Relaxed surfaces of Ce4Tc7Ge6 (Im-3m)

Miller indices refer to the conventional cell with roughly a = 8.4 Å. A slab's termination, or an adsorbate's site, needn't be the most stable one. Unless it was free, the lattice is the bulk crystal's, which may come from another functional.

A (211) slab (12 Ce, 18 Ge and 21 Tc atoms), relaxed in RPBE:
51
Lattice="7.3946 0 0 0 12.0753 0 0 0 26.0375" pbc="T T F"
Ce 3.908 3.272 8.022
Ge 6.54 1.943 8.408
Ge 4.452 6.357 8.397
Tc 6.162 4.449 8.618
Ge 6.344 10.152 8.599
Tc 6.681 7.721 9.048
Ce 1.254 5.821 9.439
Tc 1.188 3.022 9.513
Ce 1.208 0.131 9.551
Tc 5.231 0.056 9.604
Tc 1.34 9.063 9.783
Ge 3.554 10.338 10.244
Tc 3.509 7.73 10.288
Tc 3.673 4.565 10.36
Ge 3.433 1.878 10.614
Ge 5.857 5.971 10.828
Ce 6.175 2.967 11.342
Ce 5.99 8.958 11.454
Ge 6.532 12 11.804
Ge 1.57 4.075 11.899
Ge 1.531 7.684 11.927
Tc 1.232 10.382 11.913
Tc 1.271 1.428 12.111
Tc 3.697 2.968 13.019
Ce 3.697 5.938 13.019
Tc 0 5.959 13.019
Tc 3.697 9.018 13.019
Ce 3.697 12.019 13.019
Tc 6.123 1.428 13.926
Ge 5.824 4.075 14.138
Ge 5.863 7.684 14.111
Tc 6.163 10.382 14.124
Ge 0.863 12 14.234
Ce 1.404 8.958 14.583
Ce 1.22 2.967 14.696
Ge 1.537 5.971 15.21
Ge 3.962 1.878 15.424
Tc 3.722 4.565 15.678
Tc 3.886 7.73 15.75
Ge 3.84 10.338 15.794
Tc 6.054 9.063 16.254
Tc 2.163 0.056 16.433
Ce 6.187 0.131 16.487
Tc 6.206 3.022 16.524
Ce 6.14 5.821 16.599
Tc 0.714 7.721 16.99
Tc 1.232 4.449 17.42
Ge 1.05 10.152 17.439
Ge 0.855 1.943 17.63
Ge 2.943 6.357 17.641
Ce 3.486 3.272 18.015

A (211) slab with N added as an adsorbate (12 Ce, 18 Ge, 1 N and 21 Tc atoms), relaxed in RPBE with the first 35 atoms held:
52
Lattice="7.3946 0 0 0 12.0753 0 0 0 26.0375" pbc="T T F"
Ce 3.908 3.272 6.772
Ge 4.452 6.357 7.147
Ge 6.54 1.943 7.158
Ge 6.344 10.152 7.349
Tc 6.162 4.449 7.368
Tc 6.681 7.721 7.798
Ce 1.254 5.821 8.189
Ce 1.208 0.131 8.301
Tc 1.188 3.022 8.263
Tc 5.231 0.056 8.354
Tc 1.34 9.063 8.533
Tc 3.509 7.73 9.038
Ge 3.554 10.338 8.994
Tc 3.673 4.565 9.11
Ge 3.433 1.878 9.364
Ge 5.857 5.971 9.578
Ce 6.175 2.967 10.092
Ce 5.99 8.958 10.204
Ge 1.57 4.075 10.649
Ge 6.532 12 10.554
Ge 1.531 7.684 10.677
Tc 1.232 10.382 10.663
Tc 1.271 1.428 10.861
Tc 3.697 2.968 11.769
Ce 3.697 5.938 11.769
Tc 0 5.959 11.769
Tc 3.697 9.018 11.769
Ce 3.697 12.019 11.769
Tc 6.123 1.428 12.676
Ge 5.824 4.075 12.888
Ge 5.863 7.684 12.861
Tc 6.163 10.382 12.874
Ge 0.863 12 12.984
Ce 1.404 8.958 13.333
Ce 1.22 2.967 13.446
Ge 1.63 5.934 13.901
Ge 3.998 1.844 14.155
Ge 3.89 10.361 14.229
Tc 3.762 4.506 14.436
Tc 3.8 7.611 14.652
Tc 5.899 8.943 15.013
Tc 2.287 0.084 15.144
Ce 6.301 0.095 15.256
Tc 6.28 2.884 15.267
Ce 6.382 5.799 15.386
N 7.342 8.117 15.8
Tc 1.723 7.435 16.045
Tc 1.308 4.62 16.09
Ge 2.267 10 16.326
Ge 1.008 2.005 16.4
Ce 3.805 3.05 16.799
Ge 3.613 5.954 16.784

A (211) slab with N added as an adsorbate (12 Ce, 18 Ge, 1 N and 21 Tc atoms), relaxed in RPBE with the first 35 atoms held:
52
Lattice="7.3946 0 0 0 12.0753 0 0 0 26.0375" pbc="T T F"
Ce 3.908 3.272 6.772
Ge 4.452 6.357 7.147
Ge 6.54 1.943 7.158
Ge 6.344 10.152 7.349
Tc 6.162 4.449 7.368
Tc 6.681 7.721 7.798
Ce 1.254 5.821 8.189
Ce 1.208 0.131 8.301
Tc 1.188 3.022 8.263
Tc 5.231 0.056 8.354
Tc 1.34 9.063 8.533
Tc 3.509 7.73 9.038
Ge 3.554 10.338 8.994
Tc 3.673 4.565 9.11
Ge 3.433 1.878 9.364
Ge 5.857 5.971 9.578
Ce 6.175 2.967 10.092
Ce 5.99 8.958 10.204
Ge 1.57 4.075 10.649
Ge 6.532 12 10.554
Ge 1.531 7.684 10.677
Tc 1.232 10.382 10.663
Tc 1.271 1.428 10.861
Tc 3.697 2.968 11.769
Ce 3.697 5.938 11.769
Tc 0 5.959 11.769
Tc 3.697 9.018 11.769
Ce 3.697 12.019 11.769
Tc 6.123 1.428 12.676
Ge 5.824 4.075 12.888
Ge 5.863 7.684 12.861
Tc 6.163 10.382 12.874
Ge 0.863 12 12.984
Ce 1.404 8.958 13.333
Ce 1.22 2.967 13.446
Ge 1.591 5.968 13.821
Ge 3.975 1.755 14.147
Tc 3.692 4.417 14.496
Ge 3.937 10.287 14.519
Tc 3.788 7.562 14.648
Tc 6.183 9.195 14.931
Tc 2.164 12.049 15.144
Tc 6.013 3.024 15.212
Ce 6.389 5.937 15.417
Ce 6.522 0.341 15.484
Tc 1.762 7.603 15.853
Tc 1.033 4.916 16.058
N 1.437 1.432 16.188
Ge 0.944 9.972 16.227
Ge 3.434 5.904 16.726
Ce 3.205 2.78 16.791
Ge 0.173 2.723 17.189

A (211) slab (12 Ce, 18 Ge and 21 Tc atoms), relaxed in RPBE with the first 35 atoms held:
51
Lattice="7.3946 0 0 0 12.0753 0 0 0 26.0375" pbc="T T F"
Ce 3.908 3.272 6.772
Ge 4.452 6.357 7.147
Ge 6.54 1.943 7.158
Ge 6.344 10.152 7.349
Tc 6.162 4.449 7.368
Tc 6.681 7.721 7.798
Ce 1.254 5.821 8.189
Ce 1.208 0.131 8.301
Tc 1.188 3.022 8.263
Tc 5.231 0.056 8.354
Tc 1.34 9.063 8.533
Tc 3.509 7.73 9.038
Ge 3.554 10.338 8.994
Tc 3.673 4.565 9.11
Ge 3.433 1.878 9.364
Ge 5.857 5.971 9.578
Ce 6.175 2.967 10.092
Ce 5.99 8.958 10.204
Ge 1.57 4.075 10.649
Ge 6.532 12 10.554
Ge 1.531 7.684 10.677
Tc 1.232 10.382 10.663
Tc 1.271 1.428 10.861
Tc 3.697 2.968 11.769
Ce 3.697 5.938 11.769
Tc 0 5.959 11.769
Tc 3.697 9.018 11.769
Ce 3.697 12.019 11.769
Tc 6.123 1.428 12.676
Ge 5.824 4.075 12.888
Ge 5.863 7.684 12.861
Tc 6.163 10.382 12.874
Ge 0.863 12 12.984
Ce 1.404 8.958 13.333
Ce 1.22 2.967 13.446
Ge 1.584 5.968 13.85
Ge 3.976 1.842 14.179
Tc 3.735 4.522 14.453
Ge 3.878 10.277 14.491
Tc 3.779 7.622 14.642
Tc 6.171 9.16 14.958
Tc 2.159 0.013 15.176
Ce 6.293 0.109 15.312
Tc 6.246 2.966 15.261
Ce 6.408 5.853 15.41
Tc 1.744 7.597 15.856
Tc 1.152 4.702 16.022
Ge 0.978 10.008 16.22
Ge 0.965 2.054 16.4
Ce 3.776 3.129 16.788
Ge 3.486 6.041 16.775
